Relaxed crystal structures

Ga2Se2S (Imm2), relaxed in r2SCAN+rVV10:
{"group": "Imm2", "cell": {"a": 3.814, "b": 11.338, "c": 5.476}, "sites": [["Ga", "4d", 0, 0.1564, 0], ["Se", "4d", 0, 0.3428, 0.2193], ["S", "2a", 0, 0, 0.2414]]}

Ga2Te2Se (Imm2), relaxed in r2SCAN+rVV10:
{"group": "Imm2", "cell": {"a": 4.118, "b": 12.163, "c": 5.855}, "sites": [["Ga", "4d", 0, 0.1542, 0], ["Te", "4d", 0, 0.3456, 0.2119], ["Se", "2a", 0, 0, 0.2428]]}

Ga2Te2S (Imm2), relaxed in r2SCAN+rVV10:
{"group": "Imm2", "cell": {"a": 4.109, "b": 11.98, "c": 5.752}, "sites": [["Ga", "4d", 0, 0.1501, 0], ["Te", "4d", 0, 0.3463, 0.2066], ["S", "2a", 0, 0, 0.2287]]}

Al2S3 (Imm2), relaxed in r2SCAN+rVV10:
{"group": "Imm2", "cell": {"a": 3.656, "b": 11.07, "c": 5.297}, "sites": [["Al", "4d", 0, 0.1588, 0], ["S", "4d", 0, 0.3315, 0.2397], ["S", "2a", 0, 0, 0.2422]]}
